Relaxed surfaces of Ti3CAs (Cmcm)

Miller indices refer to the conventional cell with roughly a = 3.3 Å, b = 10.3 Å, c = 8.2 Å. A slab's termination, or an adsorbate's site, needn't be the most stable one. Unless it was free, the lattice is the bulk crystal's, which may come from another functional.

A (010) slab (8 As, 8 C and 24 Ti atoms), relaxed in RPBE:
40
Lattice="6.5992 0 0 0 8.2014 0 0 0 25.1754" pbc="T T F"
As 4.946 2.05 7.545
As 6.564 6.151 7.461
Ti 4.986 4.473 8.661
Ti 1.617 4.606 8.731
Ti 1.617 7.696 8.731
Ti 4.986 7.829 8.661
Ti 3.341 2.05 9.559
Ti 6.565 2.05 9.565
C 3.301 4.123 9.927
C 3.301 8.179 9.927
C 6.598 0.011 9.974
C 6.598 4.09 9.974
Ti 3.302 6.151 10.571
Ti 6.595 6.151 10.561
Ti 1.654 0.403 11.346
Ti 1.654 3.698 11.346
Ti 4.944 0.388 11.361
Ti 4.944 3.713 11.361
As 3.301 2.05 12.574
As 6.598 2.05 12.573
As 1.649 6.151 12.602
As 4.95 6.151 12.602
Ti 0.005 4.489 13.815
Ti 3.295 4.503 13.83
Ti 0.005 7.813 13.815
Ti 3.295 7.799 13.83
Ti 1.648 2.05 14.604
Ti 4.953 2.05 14.615
C 1.648 0.023 15.248
C 1.648 4.078 15.248
C 4.95 4.111 15.202
C 4.95 8.191 15.202
Ti 1.608 6.151 15.617
Ti 4.984 6.151 15.61
Ti 3.332 0.505 16.445
Ti 3.332 3.596 16.445
Ti 6.563 0.373 16.514
Ti 6.563 3.728 16.514
As 0.003 6.151 17.63
As 4.985 2.05 17.715

A (010) slab with CO added as an adsorbate (8 As, 9 C, 1 O and 24 Ti atoms), relaxed in RPBE with the first 22 atoms held:
42
Lattice="6.5992 0 0 0 8.2014 0 0 0 25.1754" pbc="T T F"
As 6.564 6.151 6.211
As 4.946 2.05 6.295
Ti 4.986 4.473 7.411
Ti 4.986 7.829 7.411
Ti 1.617 4.606 7.481
Ti 1.617 7.696 7.481
Ti 3.341 2.05 8.309
Ti 6.565 2.05 8.315
C 6.598 0.011 8.724
C 3.301 4.123 8.677
C 6.598 4.09 8.724
C 3.301 8.179 8.677
Ti 3.302 6.151 9.321
Ti 6.595 6.151 9.311
Ti 1.654 0.403 10.096
Ti 4.944 0.388 10.111
Ti 1.654 3.698 10.096
Ti 4.944 3.713 10.111
As 3.301 2.05 11.324
As 6.598 2.05 11.323
As 1.649 6.151 11.352
As 4.95 6.151 11.352
Ti 3.324 4.5 12.622
Ti 6.582 4.486 12.587
Ti 3.328 7.798 12.597
Ti 6.58 7.817 12.569
Ti 1.648 2.066 13.346
Ti 4.938 2.064 13.421
C 1.653 4.125 13.925
C 1.651 8.196 13.907
C 4.952 4.125 14.01
C 4.961 8.186 13.986
Ti 1.585 6.168 14.359
Ti 5.045 6.148 14.452
Ti 3.215 0.565 15.232
Ti 0.076 0.449 15.305
Ti 3.182 3.51 15.304
Ti 0.111 3.661 15.347
C 1.66 1.95 15.793
As 4.976 2.036 16.425
As 0.094 6.205 16.414
O 1.652 3.065 16.608

A (010) slab with CO added as an adsorbate (8 As, 9 C, 1 O and 24 Ti atoms), relaxed in RPBE with the first 22 atoms held:
42
Lattice="6.5992 0 0 0 8.2014 0 0 0 25.1754" pbc="T T F"
As 6.564 6.151 6.211
As 4.946 2.05 6.295
Ti 4.986 4.473 7.411
Ti 4.986 7.829 7.411
Ti 1.617 4.606 7.481
Ti 1.617 7.696 7.481
Ti 3.341 2.05 8.309
Ti 6.565 2.05 8.315
C 6.598 0.011 8.724
C 3.301 4.123 8.677
C 6.598 4.09 8.724
C 3.301 8.179 8.677
Ti 3.302 6.151 9.321
Ti 6.595 6.151 9.311
Ti 1.654 0.403 10.096
Ti 4.944 0.388 10.111
Ti 1.654 3.698 10.096
Ti 4.944 3.713 10.111
As 3.301 2.05 11.324
As 6.598 2.05 11.323
As 1.649 6.151 11.352
As 4.95 6.151 11.352
Ti 0.009 4.515 12.614
Ti 3.294 4.493 12.573
Ti 0.006 7.814 12.567
Ti 3.293 7.806 12.559
Ti 1.64 2.047 13.373
Ti 4.961 2.045 13.381
C 4.968 8.176 13.918
C 1.622 0.014 13.982
C 1.643 4.09 14.002
C 4.957 4.123 13.955
Ti 4.872 6.172 14.542
Ti 1.717 6.178 14.56
Ti 3.343 3.688 15.246
Ti 3.337 0.349 15.264
Ti 6.541 0.355 15.283
Ti 6.56 3.706 15.287
C 3.311 6.733 15.964
O 3.308 5.436 16.184
As 4.962 2.034 16.437
As 0.005 6.101 16.44
